Relaxed structures: F-43m CuI(110) on R-3m RbYS2(10-14)

3 cells of CuI(110) on 2 of RbYS2(10-14), with [1-10] along [1-210]; the film is strained by −0.5% and −4.4% in the plane and +2.1% along its normal. The learned potential PET-MAD placed the film on the substrate, for up to three pairs of terminations. DFT then relaxed up to 6 Å on each side of the interface, with the rest of the substrate held and the rest of the film rigid, and the same atoms of each slab alone.

The interface (27 Cu, 27 I, 14 Rb, 28 S and 14 Y atoms), relaxed in r2SCAN+rVV10:
110
Lattice="4.0475 0 0 0 17.8725 0 0 0 53.76" pbc="T T F"
Rb 0.006 6.787 7.423
Rb 0.006 15.723 7.423
S 2.026 0.532 7.464
S 2.026 9.468 7.464
Y 4.047 2.256 7.899
S 2.025 4.167 7.888
Y 4.047 11.192 7.899
S 2.025 13.103 7.888
S 0.001 2.355 10.538
S 0.001 11.291 10.538
Y 2.023 4.265 10.647
Rb 2.026 8.656 10.639
Y 2.023 13.201 10.647
Rb 2.026 17.593 10.639
S 0 6.103 10.86
S 0 15.039 10.86
S 2.024 4.202 13.428
S 2.024 13.138 13.428
Rb 0 1.603 13.651
Y 0 6.071 13.651
Rb 0 10.54 13.651
Y 0 15.008 13.651
S 2.024 7.941 13.875
S 2.024 16.877 13.875
S 0 6.035 16.415
S 0 14.971 16.415
Rb 2.024 3.437 16.639
Y 2.024 7.905 16.639
Rb 2.024 12.373 16.639
Y 2.024 16.841 16.639
S 0 0.838 16.863
S 0 9.774 16.863
S 2.024 7.868 19.403
S 2.024 16.805 19.403
Y 0 0.802 19.627
Rb 0 5.27 19.627
Y 0 9.738 19.627
Rb 0 14.206 19.627
S 2.024 2.671 19.85
S 2.024 11.607 19.85
S 0.002 0.767 22.41
S 0.002 9.683 22.406
Y 2.026 2.625 22.622
Rb 2.027 7.119 22.622
Y 2.026 11.52 22.606
Rb 2.028 16.085 22.599
S 0.003 4.514 22.8
S 0.003 13.428 22.778
S 2.027 11.574 25.344
S 2.027 2.667 25.359
Y 0.003 13.393 25.419
Y 0.003 4.499 25.502
S 2.027 6.364 25.745
S 2.028 15.214 25.67
Rb 0.005 0.162 25.876
Rb 0.003 8.98 25.887
Cu 2.027 5.523 27.759
Cu 2.038 15.681 27.779
I 0.004 4.422 28.832
I 0.015 10.809 28.852
I 0.013 16.469 29.094
Cu 2.039 10.837 30.514
I 2.033 1.536 30.928
I 2.035 7.597 30.88
Cu 0.012 9.251 30.971
I 2.038 13.498 31.043
Cu 0.009 3.03 31.221
Cu 0.015 15.032 31.256
Cu 2.035 0.256 33.116
Cu 2.034 6.237 33.07
Cu 2.035 12.059 33.123
I 0.011 4.623 33.198
I 0.012 10.495 33.241
I 0.011 16.534 33.278
I 2.034 1.56 35.345
Cu 0.01 3.138 35.345
I 2.034 7.517 35.345
Cu 0.01 9.095 35.345
I 2.034 13.475 35.345
Cu 0.01 15.053 35.345
Cu 2.033 0.159 37.505
I 0.01 4.539 37.505
Cu 2.033 6.116 37.505
I 0.01 10.496 37.505
Cu 2.033 12.074 37.505
I 0.01 16.454 37.505
I 2.034 1.56 39.665
Cu 0.01 3.138 39.665
I 2.034 7.517 39.665
Cu 0.01 9.095 39.665
I 2.034 13.475 39.665
Cu 0.01 15.053 39.665
I 0.012 4.608 41.768
I 0.012 10.566 41.768
I 0.012 16.523 41.768
Cu 2.035 0.23 41.923
Cu 2.035 6.188 41.923
Cu 2.035 12.145 41.923
I 2.043 1.752 43.942
I 2.043 7.709 43.942
I 2.043 13.666 43.942
Cu 0.025 3.506 44.097
Cu 0.025 9.463 44.097
Cu 0.025 15.421 44.097
Cu 2.019 5.351 44.966
Cu 2.019 11.308 44.966
Cu 2.019 17.266 44.966
I 4.045 4.644 46.346
I 4.045 10.602 46.346
I 4.045 16.559 46.346

The strained slab of F-43m CuI(110) alone (27 Cu and 27 I atoms), relaxed in r2SCAN+rVV10:
54
Lattice="4.0475 0 0 0 17.8725 0 0 0 30.72" pbc="T T F"
I 0.016 4.617 6.529
I 4.034 10.581 6.544
I 0.002 16.546 6.543
Cu 2.04 5.303 7.915
Cu 2.008 11.254 7.94
Cu 2.024 17.201 7.953
Cu 0.017 3.465 8.779
Cu 0.026 9.414 8.786
Cu 0.01 15.383 8.785
I 2.036 1.725 8.9
I 2.044 7.674 8.905
I 2.031 13.64 8.901
Cu 2.031 0.207 10.93
Cu 2.034 6.162 10.942
Cu 2.033 12.122 10.932
I 0.01 4.583 11.09
I 0.01 10.542 11.091
I 0.008 16.501 11.094
I 2.031 1.537 13.199
Cu 0.006 3.115 13.199
I 2.031 7.494 13.199
Cu 0.006 9.072 13.199
I 2.031 13.452 13.199
Cu 0.006 15.03 13.199
Cu 2.03 0.136 15.359
I 0.007 4.516 15.359
Cu 2.03 6.093 15.359
I 0.007 10.473 15.359
Cu 2.03 12.051 15.359
I 0.007 16.431 15.359
I 2.031 1.537 17.519
Cu 0.006 3.115 17.519
I 2.031 7.494 17.519
Cu 0.006 9.072 17.519
I 2.031 13.452 17.519
Cu 0.006 15.03 17.519
I 0.009 4.585 19.622
I 0.009 10.543 19.622
I 0.009 16.5 19.622
Cu 2.032 0.207 19.777
Cu 2.032 6.165 19.777
Cu 2.032 12.122 19.777
I 2.04 1.728 21.796
I 2.04 7.686 21.796
I 2.04 13.643 21.796
Cu 0.022 3.483 21.951
Cu 0.022 9.44 21.951
Cu 0.022 15.398 21.951
Cu 2.016 5.328 22.82
Cu 2.016 11.285 22.82
Cu 2.016 17.243 22.82
I 4.042 4.621 24.2
I 4.042 10.579 24.2
I 4.042 16.536 24.2
